Relaxed surfaces of Ti2WIn (Fm-3m)

Miller indices refer to the conventional cell with roughly a = 6.5 Å. A slab's termination, or an adsorbate's site, needn't be the most stable one. Unless it was free, the lattice is the bulk crystal's, which may come from another functional.

A (110) slab (4 In, 8 Ti and 4 W atoms), relaxed in r2SCAN:
16
Lattice="4.5902 0 0 0 6.4916 0 0 0 21.6253" pbc="T T F"
In 0 3.246 7.205
W 0 0 7.496
Ti 2.295 1.531 7.462
Ti 2.295 4.96 7.462
Ti 0 1.581 9.572
W 2.295 3.246 9.602
Ti 0 4.911 9.572
In 2.295 0 9.843
In 0 3.246 11.783
W 0 0 12.024
Ti 2.295 1.665 12.053
Ti 2.295 4.827 12.053
W 2.295 3.246 14.129
Ti 0 1.715 14.163
Ti 0 4.777 14.163
In 2.295 0 14.42

A (110) slab with F added as an adsorbate (1 F, 8 In, 16 Ti and 8 W atoms), relaxed in r2SCAN with the first 16 atoms held:
33
Lattice="4.5902 6.4916 0 -4.5902 6.4916 0 0 0 21.6253" pbc="T T F"
In 0 3.246 5.955
In 0 9.737 5.955
W 0 0 6.246
Ti -2.295 4.96 6.212
Ti 2.295 4.96 6.212
W 0 6.492 6.246
Ti -2.295 8.023 6.212
Ti 2.295 8.023 6.212
Ti 0 1.581 8.322
Ti 0 4.911 8.322
Ti 0 8.072 8.322
Ti 0 11.402 8.322
W -2.295 3.246 8.352
W 2.295 3.246 8.352
In -2.295 6.492 8.593
In 2.295 6.492 8.593
In 0.006 3.246 10.552
In 0.032 9.737 10.554
W -0.003 0.029 10.77
Ti -2.301 4.838 10.799
Ti 2.318 4.822 10.787
W -0.003 6.462 10.77
Ti 2.289 8.145 10.799
Ti -2.272 8.161 10.787
W 2.1 9.737 12.839
Ti -0.013 8.185 12.921
W -2.243 9.737 12.86
Ti -0.013 11.289 12.921
Ti 0.018 1.733 12.968
Ti 0.018 4.758 12.968
In -2.316 6.501 13.142
In 2.274 6.482 13.142
F -0.759 3.246 14.203

A (110) slab with F added as an adsorbate (1 F, 8 In, 16 Ti and 8 W atoms), relaxed in r2SCAN with the first 16 atoms held:
33
Lattice="4.5902 6.4916 0 -4.5902 6.4916 0 0 0 21.6253" pbc="T T F"
In 0 3.246 5.955
In 0 9.737 5.955
W 0 0 6.246
Ti -2.295 4.96 6.212
Ti 2.295 4.96 6.212
W 0 6.492 6.246
Ti -2.295 8.023 6.212
Ti 2.295 8.023 6.212
Ti 0 1.581 8.322
Ti 0 4.911 8.322
Ti 0 8.072 8.322
Ti 0 11.402 8.322
W -2.295 3.246 8.352
W 2.295 3.246 8.352
In -2.295 6.492 8.593
In 2.295 6.492 8.593
In 0 3.246 10.55
In 0 9.737 10.536
W 0 0.015 10.769
Ti -2.308 4.827 10.797
Ti 2.308 4.827 10.797
W 0 6.476 10.769
Ti -2.282 8.156 10.797
Ti 2.282 8.156 10.797
Ti 0 1.682 12.936
Ti 0 4.81 12.936
Ti 0 8.232 12.922
W -2.184 9.737 12.875
W 2.184 9.737 12.875
Ti 0 11.243 12.922
In -2.295 6.492 13.149
In 2.295 6.492 13.149
F 0 3.246 14.259
